Relaxed crystal structures

KBi(SO4)2 (R32), relaxed in HSE06:
{"group": "R32", "cell": {"a": 5.053, "c": 25.391}, "sites": [["K", "3a", 0, 0, 0], ["Bi", "3b", 0, 0, 0.5], ["S", "6c", 0, 0, 0.2456], ["O", "6c", 0, 0, 0.3025], ["O", "18f", 0.0041, 0.7266, 0.225]]}

KY(SO4)2 (R32), relaxed in HSE06:
{"group": "R32", "cell": {"a": 5.05, "c": 25.428}, "sites": [["K", "3a", 0, 0, 0], ["Y", "3b", 0, 0, 0.5], ["S", "6c", 0, 0, 0.2433], ["O", "6c", 0, 0, 0.3], ["O", "18f", 0.0306, 0.7422, 0.2225]]}

KYBe2F8 (R32), relaxed in HSE06:
{"group": "R32", "cell": {"a": 4.932, "c": 25.505}, "sites": [["K", "3a", 0, 0, 0], ["Y", "3b", 0, 0, 0.5], ["Be", "6c", 0, 0, 0.245], ["F", "6c", 0, 0, 0.3029], ["F", "18f", 0.0179, 0.7164, 0.2206]]}
